Relaxed structures from a DFT study of an adlayer of Al(CH3) on Pt(111)

They can include metastable forms and reference structures, such as a clean host or a free molecule. Learned potentials proposed many of the starting structures, and made any amorphous part.

A slab (Al14C14H42Pt76), relaxed in rev-vdW-DF2 with the first 38 atoms held:
146
Lattice="12.1874 0 0 -6.0937 10.5546 0 0 0 25" pbc="T T F"
Pt 0 0 6
Pt 4.811 0.555 6
Pt 9.622 1.111 6
Pt 2.245 1.667 6
Pt 7.056 2.222 6
Pt -0.321 2.777 6
Pt 4.49 3.333 6
Pt 9.301 3.889 6
Pt 1.924 4.444 6
Pt 6.735 5 6
Pt -0.641 5.555 6
Pt 4.169 6.111 6
Pt -3.207 6.666 6
Pt 1.604 7.222 6
Pt 6.414 7.777 6
Pt -0.962 8.333 6
Pt 3.849 8.888 6
Pt -3.528 9.444 6
Pt 1.283 9.999 6
Pt 3.207 0.37 8.283
Pt 8.018 0.926 8.283
Pt 0.641 1.481 8.283
Pt 5.452 2.037 8.283
Pt 10.263 2.592 8.283
Pt 2.886 3.148 8.283
Pt 7.697 3.703 8.283
Pt 0.321 4.259 8.283
Pt 5.132 4.814 8.283
Pt -2.245 5.37 8.283
Pt 2.566 5.925 8.283
Pt 7.377 6.481 8.283
Pt 0 7.036 8.283
Pt 4.811 7.592 8.283
Pt -2.566 8.147 8.283
Pt 2.245 8.703 8.283
Pt -5.132 9.258 8.283
Pt -0.321 9.814 8.283
Pt 4.49 10.369 8.283
Pt 1.665 0.231 10.519
Pt 6.146 3.54 10.518
Pt 3.502 4.587 10.535
Pt 0.924 5.62 10.544
Pt -1.624 6.759 10.51
Pt 0.705 8.529 10.533
Pt -1.894 9.689 10.501
Pt 6.475 0.753 10.619
Pt 11.193 1.327 10.618
Pt 3.898 1.881 10.598
Pt 8.679 2.391 10.63
Pt 8.322 5.183 10.573
Pt 5.709 6.361 10.56
Pt -4.184 7.996 10.554
Pt 5.42 9.13 10.618
Pt -1.306 4.046 10.706
Pt 3.212 7.398 10.663
Pt 2.892 10.173 10.677
Pt 1.277 2.94 10.753
Pt -1.03 8.247 12.59
Pt 1.437 6.916 12.748
Pt 0.335 0.352 12.804
Pt 6.637 5.289 12.842
Pt 5.084 3.03 12.913
Pt -3.271 6.777 12.911
Pt 6.47 8.059 12.927
Pt -3.373 9.561 12.926
Pt 5.074 0.347 13.033
Pt 3.938 5.478 12.998
Pt 7.511 1.706 13.089
Pt 2.693 1.787 13.101
Pt 8.938 3.972 13.077
Pt 9.89 0.333 13.219
Pt -0.833 2.785 13.208
Pt -0.905 5.572 13.301
Pt 1.333 9.533 13.327
Pt 1.511 4.206 13.394
Pt 3.795 8.15 13.442
Al 6.831 3.584 14.569
Al 5.474 6.547 14.636
Al -0.004 7.676 14.629
Al 5.508 9.615 14.609
Al 0.856 1.833 14.691
Al 9.488 2.173 14.728
Al 3.537 3.565 14.692
Al 2.541 6.265 14.808
Al -4.029 8.149 14.775
Al 3.47 0.282 14.892
Al -2.803 5.463 14.927
Al 6.468 0.567 15
Al 2.845 9.517 15.23
Al -0.049 4.394 15.256
H -1.121 8.891 16.425
C 6.758 3.645 16.526
C -0.501 7.995 16.477
C 3.733 3.44 16.648
C 5.399 6.573 16.61
C 5.809 9.788 16.552
C 0.836 1.95 16.658
C 9.699 2.034 16.682
C -3.863 8.011 16.733
H -5.386 10.211 16.682
C 2.362 6.381 16.762
C 3.419 0.157 16.882
H 10.124 1.054 16.888
H 4.292 2.528 16.853
H 6.038 2.947 16.932
H 6.471 4.638 16.868
C -2.917 5.269 16.891
H -1.122 7.189 16.866
H 4.819 7.45 16.893
C 6.434 0.631 16.977
H 10.443 2.756 17.019
H 1.174 2.918 17.003
H 7.721 3.409 16.966
H 4.854 5.72 17.007
H 1.526 1.241 17.105
H -0.146 1.771 17.093
H 4.311 4.243 17.098
H 1.359 6.611 17.111
H 6.351 6.631 17.138
H 7.99 7.036 17.055
H 3.028 7.146 17.148
H -2.831 8.125 17.063
H 5.781 8.844 17.09
H 5.128 10.47 17.057
H 2.788 3.365 17.188
H 9.617 4.29 17.21
C -0.057 4.68 17.242
H 8.23 5.339 17.205
H 2.667 5.434 17.21
H 0.308 8.184 17.185
C 2.8 9.435 17.221
H -3.62 10.279 17.202
H 7.336 1.119 17.349
H 8.82 2.145 17.318
H -4.474 8.73 17.27
H -1.898 10.088 17.325
H 3.491 1.138 17.352
H 5.582 1.197 17.357
H -2.359 6.023 17.447
H 0.288 10.189 17.418
H -0.406 5.67 17.536
H 0.96 4.579 17.629
H 1.92 8.895 17.578
H 3.682 8.908 17.598
H 2.789 10.419 17.695
H -0.665 3.944 17.777

A slab (Al14C14H42Pt76), relaxed in rev-vdW-DF2 with the first 38 atoms held:
146
Lattice="12.1874 0 0 -6.0937 10.5546 0 0 0 25" pbc="T T F"
Pt 0 0 6
Pt 4.811 0.555 6
Pt 9.622 1.111 6
Pt 2.245 1.667 6
Pt 7.056 2.222 6
Pt -0.321 2.777 6
Pt 4.49 3.333 6
Pt 9.301 3.889 6
Pt 1.924 4.444 6
Pt 6.735 5 6
Pt -0.641 5.555 6
Pt 4.169 6.111 6
Pt -3.207 6.666 6
Pt 1.604 7.222 6
Pt 6.414 7.777 6
Pt -0.962 8.333 6
Pt 3.849 8.888 6
Pt -3.528 9.444 6
Pt 1.283 9.999 6
Pt 3.207 0.37 8.283
Pt 8.018 0.926 8.283
Pt 0.641 1.481 8.283
Pt 5.452 2.037 8.283
Pt 10.263 2.592 8.283
Pt 2.886 3.148 8.283
Pt 7.697 3.703 8.283
Pt 0.321 4.259 8.283
Pt 5.132 4.814 8.283
Pt -2.245 5.37 8.283
Pt 2.566 5.925 8.283
Pt 7.377 6.481 8.283
Pt 0 7.036 8.283
Pt 4.811 7.592 8.283
Pt -2.566 8.147 8.283
Pt 2.245 8.703 8.283
Pt -5.132 9.258 8.283
Pt -0.321 9.814 8.283
Pt 4.49 10.369 8.283
Pt -1.293 4.026 10.529
Pt 0.939 5.794 10.531
Pt 5.76 6.234 10.531
Pt 3.124 7.516 10.545
Pt -4.13 7.911 10.499
Pt 5.388 9.142 10.521
Pt -1.914 9.557 10.517
Pt 1.645 0.187 10.552
Pt 6.457 0.76 10.614
Pt 11.238 1.318 10.574
Pt 3.914 1.855 10.619
Pt 8.638 2.4 10.628
Pt 1.367 2.995 10.562
Pt 8.321 5.125 10.606
Pt -1.601 6.798 10.601
Pt 6.085 3.519 10.676
Pt 3.52 4.636 10.661
Pt 2.877 10.229 10.713
Pt 0.626 8.543 10.75
Pt 6.392 7.865 12.595
Pt 4.02 6.415 12.728
Pt 4.98 0.066 12.805
Pt -0.012 2.712 12.846
Pt 2.477 1.444 12.921
Pt -1.164 5.199 12.939
Pt -3.47 9.219 12.925
Pt -5.936 10.541 12.917
Pt 1.519 4.955 12.976
Pt -3.513 6.509 13.015
Pt 9.892 1.376 13.079
Pt 8.653 3.752 13.073
Pt -1.032 7.872 13.105
Pt 6.256 2.372 13.216
Pt 1.567 10.43 13.212
Pt 4.033 9.108 13.346
Pt 3.892 3.731 13.43
Pt 6.302 5.165 13.361
Pt 1.653 7.699 13.407
Al 4.295 1.509 14.592
Al 1.674 3.074 14.608
Al -1.583 3.407 14.577
Al 8.059 1.823 14.706
Al 0.089 6.26 14.723
Al 5.405 7.256 14.65
Al -0.103 9.447 14.712
Al 2.905 5.765 14.772
Al -4.369 10.469 14.787
Al 10.998 0.299 14.929
Al -2.734 7.898 14.86
Al 8.155 5.197 15.005
Al 5.522 3.836 15.267
Al 2.558 9.018 15.274
C 4.226 1.179 16.529
C -1.517 3.638 16.529
C 5.887 7.593 16.506
H 6.97 7.725 16.51
C 1.654 3.152 16.574
H 3.889 0.154 16.651
C 7.883 1.694 16.656
H -1.505 4.707 16.746
C 3.279 5.895 16.684
C 0.244 6.301 16.705
C 0.023 9.457 16.688
C -2.719 7.682 16.826
H 5.448 8.541 16.818
C -4.442 10.251 16.755
C 11.038 0.638 16.875
H 6.822 1.584 16.878
H 2.673 3.306 16.929
H 1.083 4.018 16.894
H 4.28 5.543 16.895
H 8.364 0.775 16.98
H 5.186 1.251 17.037
H -0.618 3.207 16.964
H 9.82 3.205 17.048
C 8.057 5.106 16.979
H -2.271 6.715 17.045
H 1.17 6.815 16.965
H -0.294 1.275 17.103
H 3.514 1.799 17.067
H 1.24 2.283 17.089
H 3.232 6.912 17.058
H 0.354 8.509 17.095
H -0.96 9.643 17.11
H -5.33 9.718 17.079
H -3.59 9.685 17.119
H 0.663 10.242 17.086
H 10.147 1.174 17.197
H 0.263 5.343 17.222
H 5.62 6.838 17.248
H -0.568 6.868 17.155
H 1.68 0.655 17.273
H 8.274 2.497 17.28
C 5.399 3.792 17.271
H 7.675 4.133 17.278
H 2.588 5.286 17.268
H -3.7 7.684 17.304
H -2.109 8.433 17.332
C 2.846 8.983 17.27
H 7.377 5.861 17.375
H 9.017 5.227 17.475
H 3.844 8.635 17.542
H 5.038 10.295 17.49
H 4.37 3.575 17.575
H 6.036 3.027 17.722
H 5.681 4.743 17.734
H 2.127 8.309 17.747
H 2.712 9.95 17.762

A slab (Al14C14H42Pt76), relaxed in rev-vdW-DF2 with the first 38 atoms held:
146
Lattice="12.1874 0 0 -6.0937 10.5546 0 0 0 25" pbc="T T F"
Pt 0 0 6
Pt 4.811 0.555 6
Pt 9.622 1.111 6
Pt 2.245 1.667 6
Pt 7.056 2.222 6
Pt -0.321 2.777 6
Pt 4.49 3.333 6
Pt 9.301 3.889 6
Pt 1.924 4.444 6
Pt 6.735 5 6
Pt -0.641 5.555 6
Pt 4.169 6.111 6
Pt -3.207 6.666 6
Pt 1.604 7.222 6
Pt 6.414 7.777 6
Pt -0.962 8.333 6
Pt 3.849 8.888 6
Pt -3.528 9.444 6
Pt 1.283 9.999 6
Pt 3.207 0.37 8.283
Pt 8.018 0.926 8.283
Pt 0.641 1.481 8.283
Pt 5.452 2.037 8.283
Pt 10.263 2.592 8.283
Pt 2.886 3.148 8.283
Pt 7.697 3.703 8.283
Pt 0.321 4.259 8.283
Pt 5.132 4.814 8.283
Pt -2.245 5.37 8.283
Pt 2.566 5.925 8.283
Pt 7.377 6.481 8.283
Pt 0 7.036 8.283
Pt 4.811 7.592 8.283
Pt -2.566 8.147 8.283
Pt 2.245 8.703 8.283
Pt -5.132 9.258 8.283
Pt -0.321 9.814 8.283
Pt 4.49 10.369 8.283
Pt 1.38 3.008 10.537
Pt 6.061 3.509 10.538
Pt 5.696 6.29 10.477
Pt -4.117 7.899 10.52
Pt 5.424 9.14 10.488
Pt -1.925 9.543 10.538
Pt 2.913 10.236 10.542
Pt 1.663 0.189 10.555
Pt 6.41 0.75 10.559
Pt 11.254 1.341 10.572
Pt 3.892 1.863 10.627
Pt -1.283 4.066 10.614
Pt 0.949 5.77 10.633
Pt -1.593 6.768 10.628
Pt 3.174 7.425 10.646
Pt 0.622 8.528 10.616
Pt 8.656 2.434 10.715
Pt 3.505 4.662 10.736
Pt 8.348 5.152 10.7
Pt 6.378 7.851 12.591
Pt 0.018 2.707 12.787
Pt 6.406 5.045 12.757
Pt -3.477 9.163 12.939
Pt 1.554 10.352 12.877
Pt -5.908 10.522 12.922
Pt -1.126 10.482 12.931
Pt 2.546 1.379 12.953
Pt 6.352 2.167 13.008
Pt 3.975 9.106 12.955
Pt 9.918 1.32 13.082
Pt 1.635 4.893 13.135
Pt 1.599 7.616 13.055
Pt -1.071 7.756 13.11
Pt 4.061 6.398 13.234
Pt 4.054 3.615 13.345
Pt -1.263 5.061 13.256
Pt -3.574 6.489 13.343
Pt 8.592 3.643 13.484
Al 4.431 1.524 14.649
Al 1.647 2.926 14.595
Al 6.208 6.678 14.624
Al 0.25 9.245 14.596
Al 8.04 1.438 14.69
Al -1.434 3.014 14.708
Al 0.276 6.241 14.704
Al 6.256 3.779 14.819
Al -4.366 10.46 14.799
Al 3.114 8.003 14.928
Al 4.775 10.456 14.852
Al -2.576 8.111 14.962
Al 3.298 5.068 15.137
Al 9.177 5.182 15.313
H 5.839 8.278 16.433
C 6.306 7.292 16.461
C 4.558 1.471 16.618
C 1.529 2.743 16.555
C 0.338 9.34 16.551
C 8.091 1.273 16.654
C -1.402 3.126 16.681
C 0.267 6.03 16.662
H 7.354 7.439 16.719
H 0.658 2.128 16.763
C 6.294 3.978 16.773
C -4.298 10.251 16.761
C 4.965 10.516 16.829
H 8.544 0.317 16.905
H 5.602 1.526 16.915
H 0.833 5.134 16.904
C -2.354 8.109 16.929
C 3.132 8.085 16.904
H 1.343 9.517 16.906
H -0.283 10.152 16.925
H 2.394 2.234 16.969
H -0.754 5.837 16.993
H -0.006 8.42 17.01
H -0.295 0.611 17.074
H 4.131 0.585 17.086
H 8.709 2.05 17.105
H -1.126 2.178 17.135
H 4.076 2.339 17.068
H 9.807 3.353 17.087
H 1.389 3.663 17.119
H -0.715 3.883 17.054
H 6.553 4.98 17.105
C 3.426 5.099 17.119
H -4.854 9.378 17.098
H -3.272 10.121 17.075
H 7.13 1.276 17.164
H 7.038 3.289 17.175
H 5.339 3.718 17.216
H -1.67 7.323 17.241
H -1.901 9.049 17.244
H 10.178 0.379 17.314
H 1.43 0.559 17.309
C 8.942 5.331 17.303
H 5.83 6.708 17.251
H 0.665 6.841 17.272
H 2.277 7.551 17.319
H 4.038 7.638 17.315
H 3.085 9.109 17.276
H 5.177 9.56 17.31
H 4.33 5.615 17.448
H 3.47 4.077 17.509
H -3.28 7.993 17.492
H 2.576 5.588 17.597
H 8.266 6.13 17.61
H 8.52 4.402 17.694
H -2.297 5.483 17.828

A slab (Al14C14H42Pt76), relaxed in rev-vdW-DF2 with the first 38 atoms held:
146
Lattice="12.1874 0 0 -6.0937 10.5546 0 0 0 25" pbc="T T F"
Pt 0 0 6
Pt 4.811 0.555 6
Pt 9.622 1.111 6
Pt 2.245 1.667 6
Pt 7.056 2.222 6
Pt -0.321 2.777 6
Pt 4.49 3.333 6
Pt 9.301 3.889 6
Pt 1.924 4.444 6
Pt 6.735 5 6
Pt -0.641 5.555 6
Pt 4.169 6.111 6
Pt -3.207 6.666 6
Pt 1.604 7.222 6
Pt 6.414 7.777 6
Pt -0.962 8.333 6
Pt 3.849 8.888 6
Pt -3.528 9.444 6
Pt 1.283 9.999 6
Pt 3.207 0.37 8.283
Pt 8.018 0.926 8.283
Pt 0.641 1.481 8.283
Pt 5.452 2.037 8.283
Pt 10.263 2.592 8.283
Pt 2.886 3.148 8.283
Pt 7.697 3.703 8.283
Pt 0.321 4.259 8.283
Pt 5.132 4.814 8.283
Pt -2.245 5.37 8.283
Pt 2.566 5.925 8.283
Pt 7.377 6.481 8.283
Pt 0 7.036 8.283
Pt 4.811 7.592 8.283
Pt -2.566 8.147 8.283
Pt 2.245 8.703 8.283
Pt -5.132 9.258 8.283
Pt -0.321 9.814 8.283
Pt 4.49 10.369 8.283
Pt 3.796 1.839 10.542
Pt -1.369 4.149 10.53
Pt 3.498 4.571 10.483
Pt 5.823 6.219 10.476
Pt 3.244 7.474 10.524
Pt -4.147 7.934 10.541
Pt 0.719 8.561 10.544
Pt 6.418 0.712 10.603
Pt 11.23 1.307 10.61
Pt 8.649 2.381 10.639
Pt 1.23 2.974 10.565
Pt 0.93 5.795 10.554
Pt -1.634 6.886 10.63
Pt -1.932 9.618 10.567
Pt 2.958 10.231 10.636
Pt 1.576 0.168 10.695
Pt 6.114 3.476 10.651
Pt 5.475 9.092 10.712
Pt 8.328 5.151 10.756
Pt 4.141 6.025 12.602
Pt -0.453 3.121 12.784
Pt 6.533 7.446 12.756
Pt 4.38 0.582 12.901
Pt 4.266 3.304 12.921
Pt 1.867 4.603 12.889
Pt 1.822 7.37 12.929
Pt -0.508 8.723 12.943
Pt 1.926 1.812 13.04
Pt 6.72 1.97 13.039
Pt -0.58 5.925 12.971
Pt -3.135 8.838 13.012
Pt 1.84 10.142 13.115
Pt 10.356 0.839 13.239
Pt 9.018 3.41 13.157
Pt 6.522 4.738 13.318
Pt -3.271 6.117 13.401
Pt 4.191 8.653 13.359
Pt -5.544 10.06 13.459
Al -1.478 4.382 14.631
Al -0.103 10.522 14.609
Al 2.733 0.13 14.676
Al 8.556 1.52 14.688
Al 0.076 1.715 14.67
Al 5.182 6.511 14.659
Al -1.645 7.498 14.684
Al 2.707 3.359 14.809
Al 1.119 5.944 14.771
Al -4.502 7.982 14.814
Al 5.625 3.041 14.926
Al 2.293 8.645 14.968
Al 8.04 4.766 15.241
Al 4.978 9.918 15.289
H 3.601 6.195 16.519
C 4.679 6.36 16.533
C 2.736 0.057 16.647
C 8.74 1.617 16.637
C 0.193 1.964 16.618
C -1.558 4.345 16.607
C -0.215 10.364 16.563
C 1.121 6.134 16.736
C -1.784 7.501 16.66
C 7.332 7.902 16.735
H 9.806 1.696 16.846
H 0.621 2.952 16.756
C 2.772 3.61 16.771
H -0.296 9.305 16.808
C 5.588 2.782 16.884
H -2.667 6.912 16.907
C 2.346 8.763 16.939
H 5.005 0.308 16.971
H 8.274 2.518 17.023
H 9.964 3.574 16.991
H -0.578 4.105 17.006
H -1.846 5.293 17.047
H 5.139 5.506 17.031
H 0.725 7.117 16.969
H 6.483 8.537 16.958
H -2.668 9.874 17.042
H -4.351 10.323 16.994
H 6.747 0.206 17.083
H 2.993 1.012 17.112
H 0.88 1.275 17.096
H 4.752 2.135 17.149
H 1.866 4.074 17.149
H 3.599 4.256 17.056
H 7.076 6.912 17.092
H 4.885 7.249 17.129
H -1.942 8.484 17.097
H 8.344 0.784 17.215
H -0.743 1.949 17.174
H 6.494 2.292 17.239
C 7.811 4.862 17.237
H 0.466 5.407 17.217
H 2.094 6.068 17.22
H -0.946 7.055 17.191
H 2.763 9.72 17.237
H 2.88 2.668 17.31
H -4.016 8.271 17.326
C 5.037 9.958 17.301
H 5.464 3.71 17.444
H 2.971 7.981 17.374
H 1.362 8.701 17.403
H 6.798 5.149 17.524
H 10.447 0.151 17.714
H 8.489 5.616 17.652
H 6.035 10.222 17.66
H 8.033 3.938 17.777
H 4.765 9.001 17.757

A slab (Pt76), relaxed in rev-vdW-DF2 with the first 38 atoms held:
76
Lattice="12.1874 0 0 -6.0937 10.5546 0 0 0 25" pbc="T T F"
Pt 0 0 6
Pt 4.811 0.555 6
Pt 9.622 1.111 6
Pt 2.245 1.667 6
Pt 7.056 2.222 6
Pt -0.321 2.777 6
Pt 4.49 3.333 6
Pt 9.301 3.889 6
Pt 1.924 4.444 6
Pt 6.735 5 6
Pt -0.641 5.555 6
Pt 4.169 6.111 6
Pt -3.207 6.666 6
Pt 1.604 7.222 6
Pt 6.414 7.777 6
Pt -0.962 8.333 6
Pt 3.849 8.888 6
Pt -3.528 9.444 6
Pt 1.283 9.999 6
Pt 3.207 0.37 8.283
Pt 8.018 0.926 8.283
Pt 0.641 1.481 8.283
Pt 5.452 2.037 8.283
Pt 10.263 2.592 8.283
Pt 2.886 3.148 8.283
Pt 7.697 3.703 8.283
Pt 0.321 4.259 8.283
Pt 5.132 4.814 8.283
Pt -2.245 5.37 8.283
Pt 2.566 5.925 8.283
Pt 7.377 6.481 8.283
Pt 0 7.036 8.283
Pt 4.811 7.592 8.283
Pt -2.566 8.147 8.283
Pt 2.245 8.703 8.283
Pt -5.132 9.258 8.283
Pt -0.321 9.814 8.283
Pt 4.49 10.369 8.283
Pt 1.607 0.183 10.542
Pt 6.418 0.738 10.544
Pt 11.228 1.294 10.542
Pt 3.853 1.849 10.542
Pt 8.662 2.406 10.543
Pt 1.287 2.961 10.542
Pt 6.097 3.516 10.542
Pt -1.279 4.073 10.543
Pt 3.531 4.627 10.542
Pt 8.343 5.184 10.542
Pt 0.966 5.74 10.544
Pt 5.775 6.294 10.542
Pt -1.599 6.851 10.544
Pt 3.209 7.405 10.544
Pt -4.166 7.96 10.542
Pt 0.645 8.516 10.548
Pt 5.454 9.072 10.543
Pt -1.92 9.626 10.544
Pt 2.888 10.182 10.544
Pt 0.009 0.009 12.834
Pt 4.82 0.563 12.837
Pt 9.63 1.119 12.835
Pt 2.254 1.675 12.834
Pt 7.064 2.23 12.836
Pt -0.312 2.785 12.834
Pt 4.498 3.341 12.834
Pt 9.309 3.897 12.834
Pt 1.933 4.453 12.835
Pt 6.744 5.009 12.833
Pt -0.632 5.564 12.836
Pt 4.178 6.12 12.836
Pt -3.198 6.675 12.836
Pt 1.613 7.229 12.842
Pt 6.423 7.786 12.834
Pt -0.954 8.341 12.842
Pt 3.856 8.897 12.836
Pt -3.519 9.452 12.835
Pt 1.292 10.009 12.841
